Relaxed surfaces of TcTiO4 (P-421m)

Miller indices refer to the conventional cell with roughly a = 4.6 Å, c = 6.0 Å. A slab's termination, or an adsorbate's site, needn't be the most stable one. Unless it was free, the lattice is the bulk crystal's, which may come from another functional.

A (110) slab with CO added as an adsorbate (1 C, 49 O, 12 Tc and 12 Ti atoms, net moment 1.9 μB), relaxed in RPBE with the first 44 atoms held:
74
Lattice="6.6618 0 0 0 12.1177 0 0 0 23.9773" pbc="T T F"
O 1.665 3.819 6.049
O 1.665 0.771 6.174
O 1.665 6.893 6.179
O 1.665 9.91 6.202
Ti 1.665 2.453 7.149
O 3.737 2.34 7.211
O 6.256 2.34 7.211
Ti 1.665 8.374 7.247
O 3.742 8.402 7.245
O 6.251 8.402 7.245
O 3.734 11.342 7.23
O 6.259 11.342 7.23
O 3.724 5.275 7.258
O 6.269 5.275 7.258
Tc 1.665 11.433 7.307
Tc 4.996 0.778 7.412
Tc 1.665 5.352 7.362
Tc 4.996 6.833 7.423
Ti 4.996 3.777 7.628
Ti 4.996 9.837 7.625
O 1.665 3.707 8.687
O 1.665 6.818 8.73
O 1.665 0.563 8.781
O 1.665 9.882 8.772
O 4.996 0.749 9.324
O 4.996 6.8 9.334
O 4.996 3.743 9.439
O 4.996 9.812 9.439
Tc 1.665 0.646 10.739
Ti 4.996 2.091 10.739
O 0.328 2.24 10.739
O 3.003 2.24 10.739
Ti 1.665 3.669 10.739
O 0.355 5.246 10.739
O 2.976 5.246 10.739
Tc 4.996 5.349 10.739
Tc 1.665 6.764 10.739
Ti 4.996 8.165 10.739
O 0.318 8.311 10.739
O 3.013 8.311 10.739
Ti 1.665 9.745 10.739
O 0.295 11.347 10.739
O 3.036 11.347 10.739
Tc 4.996 11.404 10.739
O 4.997 3.754 12.016
O 4.997 9.794 12.024
O 4.996 0.78 12.147
O 4.995 6.8 12.142
O 1.665 0.55 12.683
O 1.666 9.902 12.695
O 1.666 3.72 12.785
O 1.666 6.824 12.754
Ti 4.997 3.758 13.829
Ti 4.997 9.834 13.833
Tc 1.667 5.349 14.117
Tc 4.997 6.828 14.054
Tc 1.666 11.409 14.14
Tc 4.997 0.766 14.238
O 3.719 2.373 14.216
O 6.276 2.373 14.216
O 3.722 5.285 14.212
O 6.272 5.285 14.212
Ti 1.666 8.346 14.245
O 3.739 8.4 14.223
O 6.255 8.399 14.226
O 3.709 11.31 14.208
O 6.286 11.31 14.21
Ti 1.667 2.461 14.308
O 1.668 0.743 15.273
O 1.667 6.887 15.318
O 1.666 9.9 15.268
O 1.667 3.816 15.423
C 4.996 0.766 16.228
O 4.993 0.762 17.379

A (110) slab with H2O added as an adsorbate (2 H, 49 O, 12 Tc and 12 Ti atoms, net moment 2 μB), relaxed in RPBE with the first 44 atoms held:
75
Lattice="6.6618 0 0 0 12.1177 0 0 0 23.9773" pbc="T T F"
O 1.665 3.819 6.049
O 1.665 0.771 6.174
O 1.665 6.893 6.179
O 1.665 9.91 6.202
Ti 1.665 2.453 7.149
O 3.737 2.34 7.211
O 6.256 2.34 7.211
Ti 1.665 8.374 7.247
O 3.742 8.402 7.245
O 6.251 8.402 7.245
O 3.734 11.342 7.23
O 6.259 11.342 7.23
O 3.724 5.275 7.258
O 6.269 5.275 7.258
Tc 1.665 11.433 7.307
Tc 4.996 0.778 7.412
Tc 1.665 5.352 7.362
Tc 4.996 6.833 7.423
Ti 4.996 3.777 7.628
Ti 4.996 9.837 7.625
O 1.665 3.707 8.687
O 1.665 6.818 8.73
O 1.665 0.563 8.781
O 1.665 9.882 8.772
O 4.996 0.749 9.324
O 4.996 6.8 9.334
O 4.996 3.743 9.439
O 4.996 9.812 9.439
Tc 1.665 0.646 10.739
Ti 4.996 2.091 10.739
O 0.328 2.24 10.739
O 3.003 2.24 10.739
Ti 1.665 3.669 10.739
O 0.355 5.246 10.739
O 2.976 5.246 10.739
Tc 4.996 5.349 10.739
Tc 1.665 6.764 10.739
Ti 4.996 8.165 10.739
O 0.318 8.311 10.739
O 3.013 8.311 10.739
Ti 1.665 9.745 10.739
O 0.295 11.347 10.739
O 3.036 11.347 10.739
Tc 4.996 11.404 10.739
O 4.986 3.729 12.029
O 4.983 9.819 12.025
O 4.999 0.748 12.153
O 4.974 6.818 12.158
O 1.668 0.561 12.699
O 1.689 9.873 12.715
O 1.692 3.71 12.796
O 1.699 6.825 12.754
Ti 4.992 3.78 13.835
Ti 5.002 9.836 13.835
Tc 5.002 0.779 14.065
O 6.306 5.249 14.129
Tc 1.688 5.346 14.098
Tc 5.051 6.824 14.11
O 6.288 8.435 14.148
O 3.749 5.278 14.233
Ti 1.694 8.388 14.211
O 6.264 11.339 14.245
Tc 1.673 11.437 14.172
O 3.74 2.334 14.273
O 6.262 2.342 14.262
Ti 1.667 2.45 14.34
O 3.77 8.402 14.28
O 3.737 11.349 14.253
O 1.664 0.771 15.315
O 1.582 6.9 15.322
O 1.672 9.902 15.285
O 1.668 3.822 15.433
O 5.526 6.765 16.321
H 6.517 6.828 16.279
H 5.224 7.554 16.804

A (110) slab (48 O, 12 Tc and 12 Ti atoms, net moment 2.1 μB), relaxed in RPBE with the first 44 atoms held:
72
Lattice="6.6618 0 0 0 12.1177 0 0 0 23.9773" pbc="T T F"
O 1.665 3.819 6.049
O 1.665 0.771 6.174
O 1.665 6.893 6.179
O 1.665 9.91 6.202
Ti 1.665 2.453 7.149
O 3.737 2.34 7.211
O 6.256 2.34 7.211
Ti 1.665 8.374 7.247
O 3.742 8.402 7.245
O 6.251 8.402 7.245
O 3.734 11.342 7.23
O 6.259 11.342 7.23
O 3.724 5.275 7.258
O 6.269 5.275 7.258
Tc 1.665 11.433 7.307
Tc 4.996 0.778 7.412
Tc 1.665 5.352 7.362
Tc 4.996 6.833 7.423
Ti 4.996 3.777 7.628
Ti 4.996 9.837 7.625
O 1.665 3.707 8.687
O 1.665 6.818 8.73
O 1.665 0.563 8.781
O 1.665 9.882 8.772
O 4.996 0.749 9.324
O 4.996 6.8 9.334
O 4.996 3.743 9.439
O 4.996 9.812 9.439
Tc 1.665 0.646 10.739
Ti 4.996 2.091 10.739
O 0.328 2.24 10.739
O 3.003 2.24 10.739
Ti 1.665 3.669 10.739
O 0.355 5.246 10.739
O 2.976 5.246 10.739
Tc 4.996 5.349 10.739
Tc 1.665 6.764 10.739
Ti 4.996 8.165 10.739
O 0.318 8.311 10.739
O 3.013 8.311 10.739
Ti 1.665 9.745 10.739
O 0.295 11.347 10.739
O 3.036 11.347 10.739
Tc 4.996 11.404 10.739
O 4.997 3.744 12.038
O 4.997 9.811 12.037
O 4.996 6.801 12.144
O 4.997 0.749 12.153
O 1.665 0.564 12.696
O 1.666 6.819 12.748
O 1.666 9.883 12.705
O 1.665 3.707 12.792
Ti 4.997 3.777 13.849
Ti 4.997 9.837 13.852
Tc 4.998 0.778 14.065
Tc 1.666 5.352 14.116
Tc 4.996 6.834 14.055
O 3.724 5.276 14.219
O 6.269 5.277 14.218
Ti 1.667 8.373 14.231
O 3.742 8.404 14.234
O 6.252 8.403 14.231
O 3.734 11.343 14.245
O 6.26 11.342 14.245
Tc 1.666 11.432 14.169
O 3.737 2.34 14.265
O 6.256 2.342 14.267
Ti 1.666 2.453 14.329
O 1.665 0.77 15.302
O 1.667 6.894 15.299
O 1.666 9.91 15.276
O 1.667 3.82 15.429
